Relaxed structures from a DFT study of Co(cyclo[C(CHCH3)CHCHCHCH])(EtCp) adsorbed on Si-terminated CoSi2(111)

They can include metastable forms and reference structures, such as a clean host or a free molecule. Learned potentials proposed many of the starting structures, and made any amorphous part.

A slab (C14Co49H17Si96), relaxed in rev-vdW-DF2 with the first 72 atoms held:
176
Lattice="13.1029 0 0 -6.5515 11.3475 0 0 0 30" pbc="T T F"
Si 4.368 0 6
Si 10.919 0 6
Si 1.092 1.891 6
Si 7.643 1.891 6
Si -2.184 3.783 6
Si 4.368 3.783 6
Si 1.092 5.674 6
Si 7.643 5.674 6
Si -2.184 7.565 6
Si 4.368 7.565 6
Si -5.46 9.456 6
Si 1.092 9.456 6
Co 2.184 0 6.772
Co 8.735 0 6.772
Co -1.092 1.891 6.772
Co 5.46 1.891 6.772
Co 2.184 3.783 6.772
Co 8.735 3.783 6.772
Co -1.092 5.674 6.772
Co 5.459 5.674 6.772
Co -4.368 7.565 6.772
Co 2.184 7.565 6.772
Co -1.092 9.456 6.772
Co 5.459 9.456 6.772
Si 0 0 7.544
Si 6.551 0 7.544
Si 3.276 1.891 7.544
Si 9.827 1.891 7.544
Si 0 3.783 7.544
Si 6.551 3.783 7.544
Si -3.276 5.674 7.544
Si 3.276 5.674 7.544
Si 0 7.565 7.544
Si 6.551 7.565 7.544
Si -3.276 9.456 7.544
Si 3.276 9.456 7.544
Si 2.184 0 9.088
Si 8.735 0 9.088
Si -1.092 1.891 9.088
Si 5.46 1.891 9.088
Si 2.184 3.783 9.088
Si 8.735 3.783 9.088
Si -1.092 5.674 9.088
Si 5.459 5.674 9.088
Si -4.368 7.565 9.088
Si 2.184 7.565 9.088
Si -1.092 9.456 9.088
Si 5.459 9.456 9.088
Co 0 0 9.861
Co 6.551 0 9.861
Co 3.276 1.891 9.861
Co 9.827 1.891 9.861
Co 0 3.783 9.861
Co 6.551 3.783 9.861
Co -3.276 5.674 9.861
Co 3.276 5.674 9.861
Co 0 7.565 9.861
Co 6.551 7.565 9.861
Co -3.276 9.456 9.861
Co 3.276 9.456 9.861
Si 4.368 0 10.633
Si 10.919 0 10.633
Si 1.092 1.891 10.633
Si 7.643 1.891 10.633
Si -2.184 3.783 10.633
Si 4.368 3.783 10.633
Si 1.092 5.674 10.633
Si 7.643 5.674 10.633
Si -2.184 7.565 10.633
Si 4.368 7.565 10.633
Si -5.46 9.456 10.633
Si 1.092 9.456 10.633
Si 3.272 1.886 12.173
Si 9.837 1.89 12.183
Si 0.003 3.781 12.186
Si 6.55 3.777 12.185
Si -3.274 5.673 12.184
Si 3.27 5.669 12.185
Si -0.004 7.567 12.185
Si 6.544 7.556 12.182
Si -3.28 9.452 12.185
Si 3.271 9.455 12.185
Si -0.001 11.345 12.185
Si 6.552 11.344 12.186
Co 1.091 1.888 12.95
Co 7.656 1.887 12.931
Co -2.178 3.782 12.939
Co 4.363 3.778 12.948
Co 1.087 5.678 12.938
Co 7.644 5.669 12.936
Co -2.186 7.567 12.944
Co 4.359 7.561 12.937
Co 7.636 9.443 12.933
Co 1.087 9.457 12.945
Co -2.187 11.34 12.947
Co 4.369 11.345 12.941
Si 5.461 1.885 13.68
Si 12.009 1.889 13.722
Si 2.18 3.78 13.71
Si 8.739 3.782 13.716
Si -1.093 5.674 13.724
Si 5.458 5.673 13.708
Si -4.367 7.562 13.722
Si 2.18 7.564 13.727
Si -1.093 9.453 13.729
Si 5.455 9.452 13.718
Si -4.372 11.34 13.698
Si 2.185 11.342 13.723
Si 7.67 1.886 15.241
Si 7.653 5.683 15.246
Si 7.634 9.441 15.244
Si 4.361 0.004 15.275
Si 1.094 1.893 15.279
Si -2.18 3.787 15.254
Si 4.356 3.778 15.277
Si 1.086 5.681 15.253
Si -2.187 7.564 15.26
Si 4.36 7.569 15.25
Si 1.094 9.454 15.261
Si 4.365 11.344 15.255
Co 5.48 1.891 15.949
Co 12.003 1.891 16.024
Co 2.178 3.787 16.001
Co 8.746 3.785 16.021
Co -1.095 5.678 16.03
Co 5.461 5.684 16.001
Co 2.179 7.565 16.035
Co 8.732 7.561 16.031
Co 5.451 9.447 16.023
Co -1.094 9.451 16.035
Co -4.382 11.331 15.979
Co 2.191 11.344 16.034
Si 6.559 3.792 16.61
Si 9.822 1.892 16.713
Si -0.002 3.787 16.686
Si -3.276 5.674 16.716
Si 3.277 5.673 16.686
Si 0 7.559 16.717
Si 6.55 7.566 16.71
Si -3.285 9.455 16.692
Si 3.275 9.451 16.718
Si 0.004 11.346 16.667
Si 6.542 11.336 16.666
Si 3.285 1.877 16.761
C 3.391 1.723 18.75
H 3.924 0.761 18.854
H 1.484 0.746 19.081
H 6.333 2.031 19.055
H 1.375 2.513 19.063
C 4.235 2.829 19.232
C 5.675 2.868 19.274
C 2.003 1.666 19.383
C 3.778 4.11 19.702
C 6.087 4.15 19.762
H 2.736 4.401 19.82
H 7.116 4.474 19.905
C 4.911 4.92 20.018
H 5.918 0.02 20.106
H 4.882 5.942 20.388
H 2.065 1.688 20.484
H -1.172 9.787 20.689
C -0.887 10.798 21.012
H 3.604 0.104 21.182
Co 4.948 3.244 21.166
H 0.023 10.709 21.622
C 4.522 0.104 21.791
H 7.03 1.687 22.21
C 4.79 1.5 22.273
C 6.067 2.125 22.462
H 2.721 2.303 22.636
C 3.796 2.457 22.679
H -2.265 10.835 22.678
C 5.861 3.446 22.974
C 4.452 3.648 23.116
H 6.638 4.175 23.19
H 3.965 4.559 23.456

A slab (C14Co49H17Si96), relaxed in rev-vdW-DF2 with the first 72 atoms held:
176
Lattice="13.1029 0 0 -6.5515 11.3475 0 0 0 30" pbc="T T F"
Si 4.368 0 6
Si 10.919 0 6
Si 1.092 1.891 6
Si 7.643 1.891 6
Si -2.184 3.783 6
Si 4.368 3.783 6
Si 1.092 5.674 6
Si 7.643 5.674 6
Si -2.184 7.565 6
Si 4.368 7.565 6
Si -5.46 9.456 6
Si 1.092 9.456 6
Co 2.184 0 6.772
Co 8.735 0 6.772
Co -1.092 1.891 6.772
Co 5.46 1.891 6.772
Co 2.184 3.783 6.772
Co 8.735 3.783 6.772
Co -1.092 5.674 6.772
Co 5.459 5.674 6.772
Co -4.368 7.565 6.772
Co 2.184 7.565 6.772
Co -1.092 9.456 6.772
Co 5.459 9.456 6.772
Si 0 0 7.544
Si 6.551 0 7.544
Si 3.276 1.891 7.544
Si 9.827 1.891 7.544
Si 0 3.783 7.544
Si 6.551 3.783 7.544
Si -3.276 5.674 7.544
Si 3.276 5.674 7.544
Si 0 7.565 7.544
Si 6.551 7.565 7.544
Si -3.276 9.456 7.544
Si 3.276 9.456 7.544
Si 2.184 0 9.088
Si 8.735 0 9.088
Si -1.092 1.891 9.088
Si 5.46 1.891 9.088
Si 2.184 3.783 9.088
Si 8.735 3.783 9.088
Si -1.092 5.674 9.088
Si 5.459 5.674 9.088
Si -4.368 7.565 9.088
Si 2.184 7.565 9.088
Si -1.092 9.456 9.088
Si 5.459 9.456 9.088
Co 0 0 9.861
Co 6.551 0 9.861
Co 3.276 1.891 9.861
Co 9.827 1.891 9.861
Co 0 3.783 9.861
Co 6.551 3.783 9.861
Co -3.276 5.674 9.861
Co 3.276 5.674 9.861
Co 0 7.565 9.861
Co 6.551 7.565 9.861
Co -3.276 9.456 9.861
Co 3.276 9.456 9.861
Si 4.368 0 10.633
Si 10.919 0 10.633
Si 1.092 1.891 10.633
Si 7.643 1.891 10.633
Si -2.184 3.783 10.633
Si 4.368 3.783 10.633
Si 1.092 5.674 10.633
Si 7.643 5.674 10.633
Si -2.184 7.565 10.633
Si 4.368 7.565 10.633
Si -5.46 9.456 10.633
Si 1.092 9.456 10.633
Si 13.101 -0.001 12.173
Si 3.273 1.883 12.186
Si 9.827 1.891 12.186
Si -0.002 3.777 12.186
Si 6.549 3.775 12.184
Si -3.279 5.678 12.183
Si 3.27 5.66 12.182
Si 0.003 7.564 12.185
Si 6.548 7.562 12.185
Si -3.275 9.457 12.185
Si 3.274 9.453 12.184
Si 0.005 11.343 12.185
Co 10.915 0 12.947
Co 7.646 1.887 12.943
Co 4.364 3.771 12.939
Co 10.914 3.789 12.935
Co 1.089 5.667 12.941
Co 7.64 5.67 12.935
Co -2.181 7.567 12.937
Co 4.357 7.55 12.929
Co -5.46 9.457 12.946
Co 1.096 9.455 12.945
Co -2.177 11.344 12.938
Co 1.091 1.888 12.952
Si 5.461 1.887 13.725
Si 12.008 1.891 13.702
Si 2.184 3.78 13.724
Si 8.734 3.778 13.721
Si -1.092 5.674 13.72
Si 5.457 5.666 13.714
Si -4.366 7.561 13.705
Si 2.179 7.561 13.724
Si -1.09 9.455 13.726
Si 5.454 9.451 13.679
Si -4.367 11.346 13.711
Si 2.182 11.346 13.729
Si -2.19 3.796 15.248
Si 7.648 5.658 15.245
Si 4.351 7.545 15.238
Si 4.378 0 15.253
Si 10.928 0.005 15.276
Si 1.092 1.886 15.282
Si 7.644 1.893 15.26
Si 4.37 3.776 15.254
Si 1.092 5.676 15.256
Si -2.173 7.567 15.25
Si -5.455 9.467 15.275
Si 1.092 9.455 15.261
Co 5.452 9.438 15.947
Co 8.733 0.001 16.035
Co -1.096 1.906 15.985
Co 5.465 1.888 16.032
Co 2.189 3.787 16.027
Co 8.733 3.783 16.031
Co -1.092 5.68 16.026
Co 5.457 5.66 16.019
Co -4.357 7.555 15.997
Co 2.18 7.557 16.035
Co -1.087 9.456 16.034
Co -4.359 11.345 16.002
Si 6.556 7.55 16.596
Si 3.28 1.887 16.692
Si 9.832 1.896 16.689
Si -0.003 3.79 16.674
Si 6.553 3.78 16.715
Si -3.273 5.67 16.707
Si 3.282 5.674 16.716
Si -0.002 7.565 16.719
Si -3.274 9.451 16.681
Si 3.275 9.452 16.67
Si -0.004 11.346 16.716
Si 6.539 11.344 16.773
C 6.369 11.301 18.765
H 5.27 11.314 18.882
H 5.144 8.626 19.029
H 1.517 1.284 19.12
H -0.06 2.089 19.123
C 6.205 8.749 19.238
C 6.908 10.007 19.217
C 0.463 1.17 19.422
C 7.099 7.728 19.695
C -4.857 9.736 19.669
H 6.856 6.674 19.816
H -4.074 10.48 19.798
C -4.737 8.341 19.955
H -3.842 7.834 20.305
H 0.432 1.091 20.523
H 4.185 7.086 20.566
H 2.492 7.292 21.04
H 3.557 9.533 20.983
Co 6.909 9.137 21.126
C 3.527 7.401 21.389
C 3.799 8.845 21.81
H 5.379 11.335 21.947
H 3.674 6.702 22.226
C 5.2 9.121 22.272
C 5.832 10.411 22.3
H 3.112 9.12 22.632
H 6.02 7.104 22.838
C 6.163 8.179 22.768
C 7.157 10.268 22.821
H -5.214 11.063 22.937
C 7.364 8.883 23.108
H -4.822 8.438 23.484

A slab (C14Co49H17Si96), relaxed in rev-vdW-DF2 with the first 72 atoms held:
176
Lattice="13.1029 0 0 -6.5515 11.3475 0 0 0 30" pbc="T T F"
Si 4.368 0 6
Si 10.919 0 6
Si 1.092 1.891 6
Si 7.643 1.891 6
Si -2.184 3.783 6
Si 4.368 3.783 6
Si 1.092 5.674 6
Si 7.643 5.674 6
Si -2.184 7.565 6
Si 4.368 7.565 6
Si -5.46 9.456 6
Si 1.092 9.456 6
Co 2.184 0 6.772
Co 8.735 0 6.772
Co -1.092 1.891 6.772
Co 5.46 1.891 6.772
Co 2.184 3.783 6.772
Co 8.735 3.783 6.772
Co -1.092 5.674 6.772
Co 5.459 5.674 6.772
Co -4.368 7.565 6.772
Co 2.184 7.565 6.772
Co -1.092 9.456 6.772
Co 5.459 9.456 6.772
Si 0 0 7.544
Si 6.551 0 7.544
Si 3.276 1.891 7.544
Si 9.827 1.891 7.544
Si 0 3.783 7.544
Si 6.551 3.783 7.544
Si -3.276 5.674 7.544
Si 3.276 5.674 7.544
Si 0 7.565 7.544
Si 6.551 7.565 7.544
Si -3.276 9.456 7.544
Si 3.276 9.456 7.544
Si 2.184 0 9.088
Si 8.735 0 9.088
Si -1.092 1.891 9.088
Si 5.46 1.891 9.088
Si 2.184 3.783 9.088
Si 8.735 3.783 9.088
Si -1.092 5.674 9.088
Si 5.459 5.674 9.088
Si -4.368 7.565 9.088
Si 2.184 7.565 9.088
Si -1.092 9.456 9.088
Si 5.459 9.456 9.088
Co 0 0 9.861
Co 6.551 0 9.861
Co 3.276 1.891 9.861
Co 9.827 1.891 9.861
Co 0 3.783 9.861
Co 6.551 3.783 9.861
Co -3.276 5.674 9.861
Co 3.276 5.674 9.861
Co 0 7.565 9.861
Co 6.551 7.565 9.861
Co -3.276 9.456 9.861
Co 3.276 9.456 9.861
Si 4.368 0 10.633
Si 10.919 0 10.633
Si 1.092 1.891 10.633
Si 7.643 1.891 10.633
Si -2.184 3.783 10.633
Si 4.368 3.783 10.633
Si 1.092 5.674 10.633
Si 7.643 5.674 10.633
Si -2.184 7.565 10.633
Si 4.368 7.565 10.633
Si -5.46 9.456 10.633
Si 1.092 9.456 10.633
Si 6.553 0 12.184
Si 3.267 1.883 12.182
Si 9.823 1.895 12.185
Si -0.005 3.783 12.185
Si 6.546 3.78 12.185
Si 3.275 5.671 12.186
Si 9.825 5.672 12.185
Si 0.009 7.564 12.183
Si 6.547 7.561 12.173
Si -3.278 9.452 12.185
Si 3.278 9.456 12.186
Si 6.545 11.344 12.185
Co 10.913 0.006 12.938
Co 1.083 1.889 12.937
Co 7.641 1.894 12.943
Co 4.359 3.771 12.933
Co 10.914 3.784 12.945
Co 1.093 5.673 12.941
Co 7.639 5.668 12.946
Co -2.172 7.562 12.931
Co 1.097 9.457 12.94
Co 7.638 9.454 12.947
Co -2.184 11.344 12.936
Co 4.366 7.564 12.95
Si 2.182 0.001 13.708
Si 8.734 0.002 13.725
Si 5.459 1.89 13.722
Si 12.007 1.891 13.727
Si 2.178 3.78 13.719
Si 8.734 3.781 13.728
Si -1.091 5.67 13.725
Si 5.455 5.668 13.698
Si 2.181 7.564 13.723
Si 8.736 7.56 13.678
Si -1.089 9.457 13.716
Si 5.455 9.455 13.71
Si 4.376 0.012 15.245
Si 4.356 3.77 15.245
Si -2.158 7.562 15.24
Si 10.912 0.01 15.253
Si 1.082 1.898 15.25
Si 7.639 1.892 15.26
Si -2.183 3.783 15.261
Si 1.088 5.673 15.256
Si 7.634 5.68 15.274
Si 4.368 7.569 15.279
Si 1.095 9.463 15.255
Si 7.629 9.455 15.277
Co -4.349 7.567 15.946
Co 2.183 0.013 16.001
Co 8.73 0.007 16.031
Co 5.455 1.889 16.031
Co 12.005 1.894 16.036
Co 2.174 3.776 16.024
Co 8.732 3.779 16.034
Co -1.086 5.673 16.036
Co 5.443 5.661 15.979
Co 2.174 7.567 16.026
Co -1.083 9.461 16.021
Co 5.452 9.464 16.001
Si -3.269 9.469 16.604
Si 0 0.001 16.688
Si 6.55 0.003 16.716
Si 3.273 1.894 16.71
Si 9.826 1.888 16.717
Si -0.002 3.779 16.719
Si 6.541 3.784 16.69
Si -3.273 5.675 16.663
Si 3.266 5.665 16.668
Si -0.007 7.569 16.715
Si 3.273 9.463 16.688
Si 6.558 7.555 16.761
C 6.678 7.403 18.747
H 7.214 6.442 18.848
H -3.481 7.706 19.017
H 4.777 6.421 19.097
H 4.667 8.188 19.105
C 7.526 8.508 19.225
C -4.135 8.544 19.25
C 5.301 7.337 19.402
C 7.076 9.784 19.714
C -3.715 9.819 19.751
H 6.036 10.075 19.845
H -2.685 10.141 19.886
H 9.039 5.635 19.996
C -4.889 10.587 20.031
H 1.642 0.256 20.415
H 5.384 7.343 20.502
H 10.275 4.521 20.595
C 9.495 5.228 20.911
Co -4.841 8.888 21.147
H -2.182 6.826 21.257
H 8.723 4.656 21.445
C -3.012 6.329 21.788
H 7.1 6.449 21.899
C 7.685 7.284 22.277
C -3.986 7.372 22.254
H -2.556 5.872 22.686
C 7.155 8.496 22.826
C -3.644 8.664 22.783
H 6.102 8.737 22.944
H -2.634 9.06 22.867
C -4.847 9.351 23.142
H -4.911 10.359 23.544

A slab (C14Co49H17Si96), relaxed in rev-vdW-DF2 with the first 72 atoms held:
176
Lattice="13.1029 0 0 -6.5515 11.3475 0 0 0 30" pbc="T T F"
Si 4.368 0 6
Si 10.919 0 6
Si 1.092 1.891 6
Si 7.643 1.891 6
Si -2.184 3.783 6
Si 4.368 3.783 6
Si 1.092 5.674 6
Si 7.643 5.674 6
Si -2.184 7.565 6
Si 4.368 7.565 6
Si -5.46 9.456 6
Si 1.092 9.456 6
Co 2.184 0 6.772
Co 8.735 0 6.772
Co -1.092 1.891 6.772
Co 5.46 1.891 6.772
Co 2.184 3.783 6.772
Co 8.735 3.783 6.772
Co -1.092 5.674 6.772
Co 5.459 5.674 6.772
Co -4.368 7.565 6.772
Co 2.184 7.565 6.772
Co -1.092 9.456 6.772
Co 5.459 9.456 6.772
Si 0 0 7.544
Si 6.551 0 7.544
Si 3.276 1.891 7.544
Si 9.827 1.891 7.544
Si 0 3.783 7.544
Si 6.551 3.783 7.544
Si -3.276 5.674 7.544
Si 3.276 5.674 7.544
Si 0 7.565 7.544
Si 6.551 7.565 7.544
Si -3.276 9.456 7.544
Si 3.276 9.456 7.544
Si 2.184 0 9.088
Si 8.735 0 9.088
Si -1.092 1.891 9.088
Si 5.46 1.891 9.088
Si 2.184 3.783 9.088
Si 8.735 3.783 9.088
Si -1.092 5.674 9.088
Si 5.459 5.674 9.088
Si -4.368 7.565 9.088
Si 2.184 7.565 9.088
Si -1.092 9.456 9.088
Si 5.459 9.456 9.088
Co 0 0 9.861
Co 6.551 0 9.861
Co 3.276 1.891 9.861
Co 9.827 1.891 9.861
Co 0 3.783 9.861
Co 6.551 3.783 9.861
Co -3.276 5.674 9.861
Co 3.276 5.674 9.861
Co 0 7.565 9.861
Co 6.551 7.565 9.861
Co -3.276 9.456 9.861
Co 3.276 9.456 9.861
Si 4.368 0 10.633
Si 10.919 0 10.633
Si 1.092 1.891 10.633
Si 7.643 1.891 10.633
Si -2.184 3.783 10.633
Si 4.368 3.783 10.633
Si 1.092 5.674 10.633
Si 7.643 5.674 10.633
Si -2.184 7.565 10.633
Si 4.368 7.565 10.633
Si -5.46 9.456 10.633
Si 1.092 9.456 10.633
Si 3.272 1.887 12.173
Si 9.836 1.891 12.183
Si 0.002 3.782 12.186
Si 6.55 3.778 12.185
Si -3.274 5.674 12.184
Si 3.269 5.67 12.185
Si -0.005 7.569 12.185
Si 6.544 7.557 12.182
Si -3.281 9.454 12.185
Si 3.27 9.456 12.185
Si -0.002 11.346 12.185
Si 6.551 11.345 12.186
Co 7.655 1.888 12.932
Co -2.179 3.783 12.94
Co 4.362 3.779 12.948
Co 1.086 5.679 12.938
Co 7.643 5.67 12.936
Co -2.187 7.568 12.944
Co 4.358 7.562 12.936
Co 7.635 9.444 12.933
Co 1.086 9.458 12.945
Co -2.188 11.342 12.947
Co 4.369 11.346 12.941
Co 1.09 1.889 12.95
Si 5.46 1.886 13.682
Si 12.008 1.891 13.722
Si 2.179 3.781 13.709
Si 8.738 3.783 13.716
Si -1.094 5.675 13.724
Si 5.457 5.674 13.707
Si -4.368 7.564 13.722
Si 2.179 7.565 13.726
Si -1.093 9.454 13.729
Si 5.454 9.453 13.719
Si -4.372 11.342 13.699
Si 2.184 11.344 13.724
Si 7.668 1.888 15.241
Si 7.652 5.685 15.246
Si 4.359 7.571 15.25
Si 7.633 9.443 15.245
Si 4.36 0.005 15.276
Si 10.915 -0.001 15.255
Si 1.094 1.895 15.279
Si -2.182 3.789 15.255
Si 4.355 3.78 15.277
Si 1.085 5.684 15.252
Si -2.188 7.567 15.26
Si 1.092 9.457 15.261
Co 5.477 1.893 15.952
Co 12.001 1.893 16.024
Co 2.177 3.79 15.999
Co 8.743 3.787 16.021
Co -1.097 5.68 16.03
Co 5.459 5.686 16
Co 2.178 7.568 16.035
Co 8.731 7.562 16.032
Co 5.45 9.45 16.023
Co -1.095 9.453 16.036
Co -4.383 11.333 15.98
Co 2.189 11.346 16.034
Si 6.557 3.794 16.611
Si 6.554 0.002 16.671
Si 9.82 1.895 16.713
Si -0.003 3.79 16.685
Si -3.277 5.676 16.716
Si 3.276 5.676 16.684
Si -0.001 7.562 16.717
Si 6.549 7.568 16.71
Si -3.286 9.457 16.692
Si 3.274 9.453 16.718
Si 6.541 11.339 16.666
Si 3.282 1.88 16.762
C 3.377 1.74 18.752
H 3.925 0.789 18.869
H 1.335 2.484 19.021
H 1.494 0.722 19.107
H 6.312 2.105 19.076
C 4.197 2.865 19.231
C 5.636 2.932 19.28
C 1.985 1.667 19.377
C 3.712 4.139 19.689
C 6.02 4.227 19.76
H 2.664 4.409 19.799
H 7.041 4.574 19.905
C 4.827 4.974 20.004
H 5.846 0.058 20.153
H 4.775 5.999 20.366
H 2.035 1.735 20.477
H -1.29 9.839 20.729
C -0.985 10.843 21.056
H 3.517 0.187 21.205
Co 4.895 3.308 21.165
H -0.084 10.732 21.677
C 4.432 0.178 21.82
H 6.965 1.722 22.194
C 4.723 1.573 22.287
C 6.013 2.178 22.454
H 2.672 2.413 22.67
C 3.751 2.55 22.698
H -2.372 10.923 22.712
C 5.836 3.506 22.96
C 4.432 3.733 23.118
H 6.629 4.221 23.161
H 3.966 4.654 23.459
